Relaxed point defects in BeZnGe2As4 (Pc)

Each is one defect in a periodic cell, named by the atoms that it adds and removes. Nearby atoms may have rearranged, and its site needn't be the most stable one. Unless it was free, the lattice is the bulk crystal's, which may come from another functional.

Zn in place of one As atom (As31Be8Ge16Zn9, charge -1), loosely relaxed in r2SCAN:
64
Lattice="7.8038 -6.7518 -0.0003 7.8038 6.7518 -0.0003 -0.0004 0 12.8168" pbc="T T T"
Be 3.889 -2.225 0.003
Ge 7.79 -2.249 0.007
As 11.708 -2.29 2.265
As 3.847 -2.226 2.298
Zn 7.817 -2.047 2.4
As 6.044 0.998 2.428
As 9.707 1.1 2.405
As 13.746 1.144 2.423
As 1.792 1.199 2.415
As 7.83 4.654 2.448
Be 7.774 -6.7 3.174
Ge 5.896 -3.271 3.198
Ge 11.743 -0.004 3.176
Ge 3.871 0.058 3.173
Ge 5.895 3.361 3.179
Zn 9.74 3.399 3.197
Zn 9.774 -3.222 3.3
Be 7.966 0.09 3.328
As 15.563 -0.005 5.432
As 7.771 -0.001 5.5
As 5.649 -3.438 5.635
As 3.896 0.114 5.616
As 11.701 0.099 5.618
As 5.713 3.327 5.619
As 9.826 3.347 5.628
As 9.822 -3.413 5.689
Ge 7.719 -4.503 6.387
Zn 5.815 -1.157 6.394
Ge 1.92 -1.079 6.377
Ge 9.737 -1.087 6.402
Zn 13.636 -1.134 6.392
Be 3.88 2.21 6.401
Be 11.642 2.201 6.403
Ge 7.77 2.261 6.423
As 3.882 2.243 8.685
As 11.648 2.236 8.679
As 7.766 -4.614 8.845
As 1.823 -1.051 8.829
As 5.938 -1.089 8.824
As 9.63 -1.055 8.834
As 13.747 -1.093 8.832
As 7.784 2.155 8.879
Ge 5.799 -3.388 9.593
Zn 9.729 -3.377 9.561
Ge 3.89 -0.004 9.617
Be 7.781 0.023 9.579
Ge 11.689 -0.006 9.617
Be 15.58 0.013 9.605
Ge 5.824 3.371 9.629
Zn 9.731 3.393 9.618
As 7.774 -0.007 11.806
As 15.563 0.028 11.859
As 5.727 -3.313 11.995
As 9.847 -3.332 11.969
As 11.703 -0.113 12.05
As 9.859 3.416 12.042
As 3.894 -0.101 12.058
As 5.724 3.418 12.065
Be 11.668 -2.242 12.79
Ge 1.923 1.136 12.773
Zn 5.877 1.109 12.802
Ge 9.712 1.087 12.766
Zn 13.624 1.165 12.806
Ge 7.798 4.526 12.801

Zn in place of one As atom (As31Be8Ge16Zn9, charge -3), relaxed in r2SCAN:
64
Lattice="7.8038 -6.7518 -0.0003 7.8038 6.7518 -0.0003 -0.0004 0 12.8168" pbc="T T T"
Ge 7.773 -2.216 0.038
Zn 13.665 1.144 0.006
Ge 7.782 4.515 0.013
As 3.93 -2.253 2.282
As 11.692 -2.224 2.261
As 1.851 1.085 2.448
As 5.97 1.095 2.426
As 9.658 1.076 2.438
As 13.792 1.103 2.435
As 7.894 -2.147 2.527
As 7.826 4.609 2.486
Ge 3.91 0 3.209
Be 7.797 -0.001 3.237
Ge 11.728 0.021 3.229
Ge 5.821 3.395 3.214
Zn 9.786 3.381 3.242
Be 7.807 6.733 3.226
Ge 5.893 -3.356 3.257
Zn 9.815 -3.398 3.336
As 7.833 0.03 5.476
As 7.765 6.692 5.463
As 4.003 0.001 5.636
As 5.636 3.334 5.644
As 5.786 -3.486 5.673
Zn 10.072 -3.494 5.696
As 11.693 0.152 5.655
As 9.919 3.344 5.669
Ge 7.986 -4.486 6.297
Ge 9.759 -1.214 6.315
Ge 7.782 2.311 6.338
Zn 5.959 -1.204 6.387
Ge 1.949 -1.094 6.357
Zn 13.607 -1.122 6.391
Be 4.004 2.06 6.361
Be 11.734 2.24 6.388
As 3.823 2.271 8.614
As 11.667 2.261 8.685
As 7.763 -4.634 8.837
As 1.839 -1.06 8.816
As 5.982 -1.103 8.839
As 13.746 -1.08 8.835
As 9.642 -1.013 8.81
As 7.762 2.157 8.825
Ge 5.844 -3.403 9.614
Zn 9.679 -3.338 9.593
Ge 3.905 0.016 9.583
Be 7.809 0.031 9.6
Ge 11.68 0.012 9.614
Be 15.587 0.012 9.601
Ge 5.797 3.368 9.587
Zn 9.709 3.382 9.595
As 15.578 0.007 11.849
As 7.78 0.034 11.853
As 5.724 -3.318 12.047
As 9.84 -3.339 12.047
As 3.903 -0.107 12.027
As 5.72 3.439 12.034
As 9.85 3.423 12.043
As 11.723 -0.089 12.057
Be 3.893 -2.216 12.814
Be 11.692 -2.205 12.801
Ge 1.934 1.075 12.81
Zn 5.84 1.146 12.806
Ge 9.741 1.102 12.806

Zn in place of one As atom (As31Be8Ge16Zn9, charge +2, atomic moments summing to 0.6 μB), loosely relaxed in r2SCAN:
64
Lattice="7.8038 -6.7518 -0.0003 7.8038 6.7518 -0.0003 -0.0004 0 12.8168" pbc="T T T"
Be 3.909 -2.215 -0.001
Zn 13.693 1.128 0.019
As 3.886 -2.26 2.284
As 11.683 -2.282 2.285
As 9.651 1.047 2.412
As 5.96 1.064 2.426
As 7.831 4.532 2.436
As 7.824 -2.138 2.459
As 1.859 1.071 2.462
As 13.755 1.087 2.523
Be 7.787 6.673 2.821
Ge 5.854 -3.329 3.224
Ge 3.914 -0.019 3.227
Be 7.804 -0.013 3.196
Ge 11.684 -0.031 3.192
Zn 9.784 3.328 3.221
Ge 5.838 3.356 3.174
Zn 9.736 -3.373 3.256
Zn 7.884 -6.603 5.348
As 7.792 -0.026 5.446
As 5.694 -3.326 5.65
As 11.737 0.131 5.614
As 5.775 3.263 5.597
As 9.893 3.26 5.637
As 9.849 -3.398 5.675
As 3.853 0.088 5.66
Ge 7.729 -4.397 6.411
Ge 1.894 -1.191 6.361
Ge 9.75 -1.062 6.419
Be 3.879 2.227 6.43
Ge 7.832 2.211 6.411
Be 11.747 2.234 6.437
Zn 13.452 -1.293 6.492
Zn 5.852 -1.058 6.465
As 3.906 2.27 8.705
As 11.718 2.272 8.707
As 13.812 -1.064 8.849
As 1.85 -1.045 8.811
As 7.824 -4.568 8.86
As 5.98 -1.074 8.872
As 9.668 -1.027 8.853
As 7.839 2.141 8.868
Be 7.844 -6.712 9.613
Zn 9.783 -3.339 9.613
Ge 3.913 0.009 9.612
Be 7.81 0.017 9.627
Ge 11.735 0.022 9.628
Ge 5.881 3.362 9.617
Zn 9.767 3.399 9.602
Ge 5.862 -3.378 9.652
As 7.797 -6.74 11.874
As 7.8 0.013 11.866
As 9.872 -3.336 12.045
As 3.93 -0.107 12.048
As 5.746 3.416 12.046
As 9.898 3.406 12.031
As 5.748 -3.327 12.087
As 11.744 -0.105 12.069
Ge 7.816 -2.235 12.812
Be 11.717 -2.223 12.813
Ge 1.956 1.095 12.796
Zn 5.87 1.123 12.809
Ge 9.761 1.088 12.787
Ge 7.832 4.487 12.766

Zn in place of one As atom (As31Be8Ge16Zn9, charge -2, atomic moments summing to 0.5 μB), loosely relaxed in r2SCAN:
64
Lattice="7.8038 -6.7518 -0.0003 7.8038 6.7518 -0.0003 -0.0004 0 12.8168" pbc="T T T"
Ge 7.806 -2.23 0.041
Zn 13.662 1.146 0.015
As 3.924 -2.263 2.275
As 11.719 -2.227 2.272
As 1.851 1.039 2.432
As 5.97 1.08 2.423
As 9.66 1.064 2.442
As 13.785 1.095 2.441
As 7.892 -2.165 2.541
As 7.826 4.601 2.464
Ge 5.88 -3.366 3.249
Ge 3.915 -0.018 3.203
Be 7.801 -0.01 3.234
Ge 11.727 0.019 3.242
Ge 5.845 3.379 3.209
Zn 9.778 3.371 3.23
Be 7.796 6.72 3.223
Zn 9.859 -3.447 3.267
As 7.821 0.03 5.477
As 7.746 6.695 5.461
As 3.972 0.004 5.629
As 5.674 3.329 5.635
As 5.76 -3.463 5.667
Zn 10.011 -3.459 5.691
As 11.695 0.163 5.667
As 9.894 3.347 5.661
Ge 7.919 -4.486 6.317
Ge 9.755 -1.17 6.348
Be 4.006 2.079 6.318
Zn 5.938 -1.183 6.393
Ge 1.926 -1.092 6.361
Zn 13.6 -1.128 6.392
Ge 7.791 2.292 6.362
Be 11.72 2.254 6.399
As 3.83 2.272 8.603
As 11.681 2.276 8.7
As 7.772 -4.626 8.845
As 1.83 -1.051 8.817
As 5.977 -1.087 8.84
As 13.746 -1.076 8.835
As 9.644 -1.011 8.825
As 7.777 2.153 8.845
Be 7.783 -6.735 9.608
Ge 5.855 -3.385 9.621
Zn 9.69 -3.337 9.593
Ge 3.897 0.016 9.573
Be 7.804 0.025 9.618
Ge 11.688 0.022 9.616
Ge 5.805 3.375 9.58
Zn 9.72 3.392 9.601
As 7.785 0.024 11.875
As 15.577 0.015 11.857
As 9.859 -3.34 12.045
As 3.913 -0.1 12.018
As 5.721 3.429 12.028
As 9.859 3.421 12.041
As 5.739 -3.317 12.059
As 11.724 -0.084 12.055
Be 3.9 -2.212 12.807
Be 11.701 -2.202 12.8
Ge 1.943 1.082 12.798
Zn 5.846 1.142 12.808
Ge 9.747 1.105 12.813
Ge 7.789 4.514 12.809

Zn in place of one Ge atom (As32Be8Ge15Zn9, charge -2), relaxed in r2SCAN:
64
Lattice="7.8038 -6.7518 -0.0003 7.8038 6.7518 -0.0003 -0.0004 0 12.8168" pbc="T T T"
As 3.91 -2.263 2.291
As 11.673 -2.252 2.287
As 7.795 -2.116 2.445
As 1.86 1.075 2.41
As 5.982 1.09 2.415
As 9.64 1.057 2.408
As 13.773 1.11 2.428
As 7.81 4.617 2.448
Zn 9.69 -3.356 3.219
Ge 5.896 -3.34 3.227
Be 0 0.001 3.181
Ge 3.91 0.004 3.182
Be 7.799 -0.034 3.222
Ge 11.71 0.015 3.186
Ge 5.837 3.384 3.189
Zn 9.751 3.364 3.19
As 7.798 6.744 5.445
As 7.792 -0.003 5.465
As 3.932 0.102 5.627
As 11.721 0.096 5.63
As 5.735 3.332 5.632
As 9.864 3.342 5.633
As 5.721 -3.434 5.66
As 9.865 -3.426 5.653
Ge 7.789 -4.513 6.426
Ge 1.954 -1.088 6.391
Zn 5.863 -1.138 6.418
Ge 9.749 -1.101 6.403
Zn 13.67 -1.128 6.4
Be 3.899 2.209 6.409
Be 11.684 2.202 6.415
Ge 7.797 2.252 6.411
As 3.897 2.241 8.693
As 11.683 2.241 8.696
As 1.854 -1.05 8.841
As 5.979 -1.105 8.848
As 9.64 -1.07 8.849
As 13.767 -1.083 8.837
As 7.801 -4.605 8.89
As 7.813 2.155 8.872
Be 7.802 -6.739 9.624
Ge 3.933 -0.011 9.628
Be 7.802 0.039 9.634
Ge 11.699 -0.008 9.63
Ge 5.844 3.376 9.625
Zn 9.759 3.394 9.642
Ge 5.82 -3.396 9.674
Zn 9.772 -3.385 9.666
As 7.791 -6.714 11.878
As 7.798 -0.015 11.851
As 5.747 -3.318 12.063
As 9.856 -3.34 12.069
As 3.951 -0.121 12.062
As 11.703 -0.118 12.063
As 9.882 3.436 12.071
As 5.725 3.453 12.056
Zn 7.802 -2.256 12.813
Be 3.925 -2.242 12.794
Be 11.673 -2.248 12.786
Ge 1.989 1.123 12.764
Zn 5.916 1.149 12.765
Ge 9.703 1.097 12.754
Zn 13.628 1.163 12.79
Ge 7.806 4.526 12.785

Zn in place of one Ge atom (As32Be8Ge15Zn9, charge -1, atomic moments summing to 0.6 μB), relaxed in r2SCAN:
64
Lattice="7.8038 -6.7518 -0.0003 7.8038 6.7518 -0.0003 -0.0004 0 12.8168" pbc="T T T"
Zn 7.796 -2.266 0.02
As 3.907 -2.26 2.296
As 11.683 -2.256 2.292
As 7.806 -2.128 2.448
As 1.857 1.077 2.417
As 5.985 1.081 2.428
As 9.648 1.056 2.412
As 13.777 1.115 2.425
As 7.813 4.62 2.451
Be 7.806 -6.744 3.188
Zn 9.71 -3.357 3.236
Ge 5.894 -3.334 3.234
Ge 3.909 0.009 3.192
Be 7.815 -0.031 3.227
Ge 11.719 0.017 3.188
Ge 5.847 3.384 3.199
Zn 9.752 3.367 3.191
As 15.599 -0.005 5.446
As 7.795 -0.005 5.464
As 3.927 0.102 5.632
As 11.724 0.098 5.628
As 5.735 3.335 5.637
As 9.861 3.338 5.63
As 5.721 -3.429 5.662
As 9.866 -3.426 5.661
Ge 7.789 -4.509 6.422
Ge 1.95 -1.092 6.387
Zn 5.865 -1.135 6.41
Ge 9.753 -1.099 6.396
Zn 13.672 -1.126 6.4
Be 3.903 2.21 6.411
Ge 7.798 2.248 6.403
Be 11.686 2.205 6.408
As 3.89 2.24 8.693
As 11.677 2.24 8.687
As 1.848 -1.055 8.835
As 5.971 -1.102 8.839
As 9.644 -1.074 8.838
As 13.77 -1.087 8.835
As 7.799 -4.606 8.886
As 7.811 2.145 8.866
Be 7.8 -6.741 9.62
Ge 3.922 -0.016 9.621
Be 7.801 0.021 9.619
Ge 11.702 -0.012 9.615
Ge 5.844 3.366 9.613
Zn 9.751 3.39 9.627
Ge 5.815 -3.399 9.655
Zn 9.763 -3.382 9.66
As 7.795 0.001 11.836
As 7.785 -6.703 11.871
As 5.741 -3.278 12.048
As 5.738 3.432 12.048
As 9.872 -3.31 12.059
As 3.928 -0.112 12.057
As 11.728 -0.107 12.052
As 9.866 3.437 12.054
Be 3.898 -2.254 12.813
Be 11.694 -2.256 12.805
Ge 1.966 1.134 12.783
Zn 5.895 1.113 12.8
Ge 9.714 1.081 12.769
Zn 13.64 1.176 12.803
Ge 7.8 4.523 12.796

Ge in place of one Be atom (As32Be7Ge17Zn8, charge +2), loosely relaxed in r2SCAN:
64
Lattice="7.8038 -6.7518 -0.0003 7.8038 6.7518 -0.0003 -0.0004 0 12.8168" pbc="T T T"
Be 3.896 -2.218 0.012
Ge 7.742 -2.206 0.028
Ge 1.952 1.039 0.013
Zn 5.847 1.055 0.044
Ge 9.703 1.116 0.01
Ge 7.849 4.543 0.015
Zn 13.734 1.163 0.052
As 3.894 -2.253 2.294
As 1.854 1.04 2.441
As 5.97 1.072 2.447
As 9.64 1.071 2.445
As 11.68 -2.264 2.452
As 7.8 -2.13 2.476
As 13.788 1.096 2.455
As 7.824 4.629 2.473
Ge 5.839 -3.364 3.225
Zn 9.672 -3.43 3.233
Ge 3.912 -0.009 3.229
Be 7.801 -0.009 3.213
Ge 11.713 0.068 3.222
Ge 5.908 3.351 3.231
Zn 9.755 3.378 3.221
Be 7.799 6.746 3.221
As 7.792 -0.016 5.451
As 7.799 6.733 5.46
As 11.731 0.104 5.649
As 9.869 3.339 5.642
As 5.735 -3.416 5.651
As 9.863 -3.422 5.65
As 3.928 0.097 5.651
As 5.746 3.33 5.656
Ge 7.79 -4.519 6.39
Ge 1.951 -1.097 6.389
Zn 5.869 -1.13 6.402
Ge 9.747 -1.096 6.367
Zn 13.674 -1.129 6.396
Be 3.897 2.209 6.389
Ge 7.811 2.233 6.387
Be 11.695 2.221 6.396
As 3.891 2.236 8.685
As 11.691 2.271 8.691
As 1.85 -1.059 8.831
As 5.974 -1.089 8.832
As 13.793 -1.076 8.832
As 9.638 -1.047 8.813
As 7.803 -4.618 8.858
As 7.821 2.132 8.851
Zn 9.757 -3.354 9.514
Ge 11.714 -0.002 9.526
Ge 5.855 3.374 9.534
Ge 5.853 -3.376 9.606
Be 0.019 0.013 9.602
Ge 3.914 -0.017 9.601
Be 7.797 0.012 9.596
Zn 9.742 3.391 9.599
As 7.789 0.011 11.846
As 7.785 -6.737 11.851
As 9.726 -3.407 11.974
As 5.72 -3.332 12.044
As 3.918 -0.118 12.036
As 11.743 0.055 11.991
As 5.868 3.329 11.997
As 9.873 3.414 12.032
Ge 11.701 -2.228 12.812

Ge in place of one Be atom (As32Be7Ge17Zn8, charge +1, atomic moments summing to 0.5 μB), relaxed in r2SCAN:
64
Lattice="7.8038 -6.7518 -0.0003 7.8038 6.7518 -0.0003 -0.0004 0 12.8168" pbc="T T T"
Be 3.906 -2.213 0.015
Ge 7.768 -2.22 0.003
Ge 11.724 -2.223 0.043
Ge 1.95 1.037 0.003
Zn 5.863 1.051 0.044
Zn 13.725 1.172 0.04
Ge 7.838 4.534 -0.001
As 3.883 -2.249 2.292
As 1.837 1.03 2.434
As 9.635 1.067 2.43
As 13.775 1.09 2.448
As 7.794 -2.135 2.46
As 5.961 1.08 2.45
As 7.79 4.62 2.461
As 11.646 -2.279 2.558
Ge 5.835 -3.366 3.214
Ge 3.903 -0.004 3.225
Be 7.796 -0.014 3.199
Ge 11.703 0.057 3.241
Zn 9.736 3.378 3.193
Be 7.784 6.733 3.214
Zn 9.635 -3.452 3.256
Ge 5.884 3.354 3.26
As 7.797 -0.027 5.437
As 7.797 6.731 5.452
As 5.747 -3.416 5.642
As 3.925 0.096 5.65
As 9.883 3.345 5.612
As 9.872 -3.432 5.658
As 11.734 0.122 5.663
As 5.759 3.318 5.677
Ge 7.794 -4.523 6.402
Ge 1.947 -1.101 6.387
Zn 5.87 -1.129 6.402
Ge 9.755 -1.099 6.364
Zn 13.674 -1.13 6.4
Be 3.908 2.202 6.397
Ge 7.841 2.219 6.381
Be 11.707 2.241 6.387
As 3.901 2.237 8.686
As 11.695 2.291 8.668
As 1.844 -1.055 8.831
As 5.975 -1.089 8.835
As 13.784 -1.072 8.837
As 9.642 -1.045 8.813
As 7.837 2.124 8.832
As 7.803 -4.611 8.868
Zn 9.765 -3.352 9.522
Ge 11.708 0.027 9.529
Ge 5.878 3.366 9.53
Be 7.816 -6.73 9.604
Ge 5.85 -3.375 9.62
Ge 3.913 -0.015 9.604
Be 7.799 0.016 9.597
Zn 9.746 3.391 9.601
As 7.781 -6.727 11.85
As 7.798 0.018 11.846
As 9.741 -3.434 11.97
As 3.924 -0.118 12.04
As 11.73 0.083 11.976
As 5.882 3.3 11.971
As 9.887 3.434 12.033
As 5.717 -3.323 12.061
Ge 9.711 1.146 12.81

Ge in place of one Zn atom (As32Be8Ge17Zn7, charge +2), relaxed in r2SCAN:
64
Lattice="7.8038 -6.7518 -0.0003 7.8038 6.7518 -0.0003 -0.0004 0 12.8168" pbc="T T T"
Ge 7.779 -2.263 0.028
Be 3.934 -2.219 0.028
Be 11.667 -2.232 0.037
Ge 1.905 1.136 0.022
Ge 9.805 1.136 0.031
Zn 13.671 1.127 0.009
Ge 7.854 4.506 0.029
As 3.897 -2.265 2.301
As 11.677 -2.244 2.308
As 13.772 1.092 2.435
As 7.811 -2.147 2.476
As 1.831 1.078 2.456
As 5.969 1.094 2.457
As 9.672 1.075 2.457
As 7.836 4.622 2.481
Ge 5.849 -3.376 3.231
Zn 9.747 -3.377 3.246
Ge 3.864 -0.019 3.203
Be 7.839 -0.024 3.181
Ge 11.726 0.01 3.229
Be 15.589 0 3.215
Ge 5.85 3.433 3.196
Zn 9.756 3.371 3.244
As 7.787 -0.011 5.44
As 7.789 6.732 5.464
As 3.934 0.106 5.635
As 5.737 3.317 5.626
As 5.734 -3.42 5.658
As 9.852 -3.415 5.66
As 11.724 0.096 5.658
As 9.877 3.338 5.659
Ge 7.79 -4.519 6.403
Ge 1.951 -1.092 6.383
Zn 5.869 -1.13 6.4
Ge 9.738 -1.095 6.388
Zn 13.663 -1.144 6.401
Be 3.885 2.217 6.379
Ge 7.805 2.24 6.374
Be 11.702 2.208 6.412
As 11.698 2.245 8.704
As 3.871 2.263 8.678
As 1.851 -1.053 8.835
As 5.978 -1.093 8.835
As 9.64 -1.056 8.841
As 13.774 -1.101 8.849
As 7.828 2.144 8.844
As 7.804 -4.624 8.868
Ge 5.852 -3.387 9.609
Zn 9.729 -3.364 9.598
Be 0.004 0.001 9.603
Ge 3.926 0.009 9.552
Be 7.785 0.033 9.578
Ge 11.708 -0.009 9.606
Ge 5.854 3.343 9.555
Zn 9.763 3.393 9.594
As 7.831 0.021 11.863
As 7.795 6.743 11.854
As 5.736 -3.335 12.043
As 9.847 -3.319 12.034
As 3.88 -0.094 12.03
As 11.726 -0.125 12.044
As 5.744 3.44 12.03
As 9.894 3.43 12.03
Ge 5.857 1.13 12.813

Ge in place of one Zn atom (As32Be8Ge17Zn7, charge +1, atomic moments summing to 0.5 μB), relaxed in r2SCAN:
64
Lattice="7.8038 -6.7518 -0.0003 7.8038 6.7518 -0.0003 -0.0004 0 12.8168" pbc="T T T"
Ge 7.791 -2.267 0.025
Be 3.935 -2.235 0.032
Be 11.66 -2.189 0.024
Ge 1.946 1.135 0.005
Ge 9.787 1.131 0.02
Zn 13.678 1.128 0
Ge 7.854 4.551 0.016
As 3.885 -2.268 2.306
As 11.674 -2.235 2.298
As 1.832 1.073 2.447
As 13.771 1.092 2.424
As 7.813 -2.145 2.477
As 5.947 1.06 2.474
As 9.648 1.069 2.457
As 7.825 4.625 2.472
Ge 5.847 -3.377 3.226
Zn 9.75 -3.383 3.238
Ge 3.856 -0.022 3.221
Be 7.826 -0.026 3.197
Ge 11.716 0.017 3.22
Be 15.591 0.002 3.207
Ge 5.841 3.406 3.182
Zn 9.741 3.365 3.241
As 7.785 -0.018 5.449
As 7.797 6.731 5.457
As 3.924 0.097 5.648
As 11.731 0.1 5.649
As 5.736 3.321 5.619
As 5.734 -3.424 5.655
As 9.856 -3.417 5.657
As 9.87 3.337 5.661
Ge 7.792 -4.523 6.402
Ge 1.947 -1.097 6.405
Zn 5.866 -1.136 6.401
Ge 9.752 -1.094 6.388
Zn 13.672 -1.141 6.392
Be 3.891 2.213 6.387
Ge 7.799 2.236 6.38
Be 11.699 2.207 6.412
As 11.686 2.243 8.706
As 3.879 2.257 8.689
As 5.981 -1.1 8.83
As 9.643 -1.063 8.837
As 13.784 -1.088 8.828
As 7.805 -4.626 8.87
As 1.849 -1.059 8.857
As 7.806 2.141 8.853
Ge 5.848 -3.392 9.612
Zn 9.733 -3.368 9.605
Be 0.004 0.004 9.618
Ge 3.931 0.001 9.576
Be 7.793 0.018 9.57
Ge 11.714 -0.014 9.606
Ge 5.846 3.373 9.575
Zn 9.745 3.383 9.605
As 7.846 -0.033 11.837
As 7.81 -6.73 11.867
As 5.742 -3.338 12.045
As 9.854 -3.303 12.038
As 3.902 -0.137 12.035
As 11.736 -0.106 12.04
As 9.883 3.443 12.037
As 5.742 3.52 12.031
Ge 5.884 1.149 12.796

As in place of one Ge atom (As65Be16Ge31Zn16, charge +1), relaxed in r2SCAN:
128
Lattice="-7.8034 0 -12.8165 7.8042 0 -12.817 7.8038 -13.5036 -0.0003" pbc="T T T"
As 3.903 -8.997 -23.339
As 5.967 -12.424 -23.198
As 1.847 -5.713 -23.209
As 0.004 -2.139 -23.176
Ge 5.856 -10.13 -22.412
Ge 3.916 -6.747 -22.416
Zn 1.939 -3.393 -22.416
Be -0.002 -0.012 -22.427
As -0.018 -0.018 -20.179
As 5.743 -10.167 -19.978
As 3.914 -6.642 -19.986
As 2.066 -3.419 -19.986
Be 3.91 -11.286 -19.215
Ge 7.799 -11.274 -19.229
Zn 5.857 -7.875 -19.218
Ge 1.95 -7.838 -19.23
Ge 0.001 -4.504 -19.225
Be 3.904 -4.532 -19.212
Zn -1.946 -1.128 -19.214
Ge 1.932 -1.096 -19.234
As 3.901 -11.252 -16.922
As 11.713 -11.246 -16.934
As 3.901 -4.499 -16.919
As 7.817 -11.372 -16.764
As 1.851 -7.807 -16.789
As 5.964 -7.84 -16.79
As 9.653 -7.808 -16.791
As 0.01 -4.616 -16.762
As 7.814 -4.617 -16.762
As -1.837 -1.092 -16.787
As 1.85 -1.056 -16.791
As 5.966 -1.092 -16.79
Be 7.801 -13.501 -16.019
Zn 1.957 -10.116 -16.011
Ge 5.862 -10.134 -16.021
Zn 9.755 -10.119 -16.019
Ge 3.915 -6.755 -16.01
Be -0.003 -6.747 -16.027
Be 7.8 -6.747 -16.023
Ge -1.945 -3.385 -16.008
Zn 1.95 -3.368 -16.012
Ge 5.861 -3.385 -16.007
Ge -3.888 -0.007 -16.015
Ge 3.916 -0.005 -16.02
As 7.796 -13.49 -13.767
As -0.021 -6.731 -13.776
As 7.788 -6.725 -13.771
As 2.053 -10.092 -13.575
As 5.741 -10.082 -13.58
As 9.87 -10.097 -13.583
As 3.919 -6.858 -13.577
As -2.066 -3.332 -13.575
As 2.055 -3.339 -13.581
As 5.738 -3.329 -13.574
As -3.889 -0.112 -13.58
As 3.923 -0.109 -13.588
Ge 7.808 -8.988 -12.855
Ge 1.944 -12.417 -12.836
Zn 5.857 -12.374 -12.84
Ge 9.759 -12.419 -12.835
Zn 13.66 -12.378 -12.81
Ge -0.003 -8.982 -12.825
Be 3.905 -8.977 -12.833
Be 11.703 -8.97 -12.817
Ge 1.944 -5.662 -12.839
Ge 9.757 -5.663 -12.835
Zn -1.951 -5.622 -12.807
Zn 5.853 -5.619 -12.81
Be -3.906 -2.224 -12.813
Ge -0.005 -2.241 -12.824
Be 3.895 -2.222 -12.816
Ge 7.803 -2.241 -12.825
As 3.869 -8.992 -10.517
As -3.908 -2.254 -10.518
As 3.895 -2.251 -10.522
As 1.841 -12.446 -10.392
As 5.968 -12.446 -10.39
As 9.671 -12.445 -10.391
As -0.002 -8.88 -10.358
As 7.833 -8.879 -10.361
As -1.839 -5.662 -10.379
As 1.843 -5.694 -10.394
As 5.963 -5.655 -10.381
As -0.012 -2.124 -10.358
Be 7.836 -13.501 -9.593
Zn 1.921 -10.152 -9.591
Zn 9.775 -10.152 -9.598
As 5.853 -10.12 -9.6
Be -0.003 -6.754 -9.606
Ge 3.914 -6.719 -9.589
Be 7.785 -6.741 -9.592
Ge -1.954 -3.368 -9.592
Zn 1.946 -3.374 -9.601
Ge 5.853 -3.358 -9.594
Ge -3.922 -0.007 -9.588
Ge 3.921 -0.004 -9.595
As -0.018 -6.763 -7.359
As 7.797 -6.759 -7.352
As -0.009 -0.022 -7.352
As 3.909 -13.407 -7.164
As 11.72 -13.397 -7.167
As 2.05 -10.163 -7.168
As 9.879 -10.162 -7.171
As 3.904 -6.641 -7.164
As -2.063 -3.418 -7.16
As 2.062 -3.418 -7.172
As 5.738 -3.418 -7.162
As 5.743 -10.166 -7.14
Be 3.875 -11.295 -6.415
Ge 7.836 -11.276 -6.413
Ge 1.934 -7.838 -6.416
Zn 5.859 -7.85 -6.407
Ge 0.002 -4.513 -6.409
Be 3.901 -4.527 -6.396
Zn -1.945 -1.13 -6.398
Ge 1.955 -1.097 -6.415
As 3.898 -4.498 -4.105
As 5.966 -7.85 -3.979
As 1.85 -1.058 -3.974
As 7.816 -11.367 -3.944
Be 7.801 -13.502 -3.206
Ge 5.861 -10.136 -3.187
Ge 3.914 -6.755 -3.201
Zn 1.949 -3.37 -3.193
As 7.786 -13.488 -0.955
As 5.741 -10.083 -0.754
As 3.921 -6.861 -0.771
As 2.059 -3.341 -0.763

One interstitial Ga atom (As32Be8GaGe16Zn8, charge +3), loosely relaxed in r2SCAN:
65
Lattice="7.8038 -6.7518 -0.0003 7.8038 6.7518 -0.0003 -0.0004 0 12.8168" pbc="T T T"
Be 3.949 -2.221 0.013
Ge 1.987 1.08 0.007
Zn 5.862 1.105 0.047
Ga 13.606 -1.099 1.005
As 3.877 -2.202 2.281
As 11.696 -2.213 2.369
As 7.814 -2.094 2.443
As 1.865 1.068 2.433
As 9.62 1.103 2.428
As 7.745 4.639 2.405
As 5.953 1.072 2.453
As 13.76 1.126 2.528
Be 7.842 -6.715 3.247
Zn 9.636 -3.417 3.246
Ge 5.838 -3.278 3.214
Be 7.795 0.011 3.219
Zn 9.816 3.38 3.25
Ge 3.899 0.022 3.251
Ge 11.651 0.08 3.315
Ge 5.842 3.315 3.295
As 7.786 -0.006 5.459
As 15.597 -0.001 5.475
As 5.73 -3.414 5.636
As 9.874 -3.398 5.652
As 3.919 0.105 5.672
As 11.715 0.114 5.716
As 5.729 3.336 5.701
As 9.832 3.365 5.657
Ge 7.797 -4.502 6.391
Ge 1.941 -1.075 6.413
Zn 5.864 -1.124 6.411
Ge 9.726 -1.084 6.403
Zn 13.677 -1.121 6.405
Be 3.882 2.217 6.422
Ge 7.789 2.235 6.413
Be 11.689 2.24 6.391
As 3.885 2.241 8.709
As 11.7 2.252 8.675
As 5.982 -1.096 8.842
As 9.641 -1.067 8.841
As 13.794 -1.094 8.83
As 7.816 -4.624 8.854
As 1.852 -1.059 8.853
As 7.81 2.119 8.869
Ge 11.727 -0.017 9.526
Zn 9.745 3.374 9.545
Be 7.801 -6.745 9.595
Ge 5.859 -3.399 9.581
Zn 9.748 -3.376 9.587
Ge 3.921 -0.015 9.602
Be 7.804 -0.003 9.611
Ge 5.849 3.367 9.575
As 0.055 -0.035 11.861
As 7.783 0.024 11.852
As 9.857 -3.377 12.02
As 5.774 -3.323 12.032
As 3.95 -0.112 12.034
As 11.678 -0.134 11.984
As 10.028 3.331 11.972
As 5.818 3.402 12.032
Ge 8 4.395 12.683
Be 11.647 -2.271 12.762
Ge 7.831 -2.234 12.808
Ge 9.748 1.069 12.808
Zn 13.668 1.165 12.768
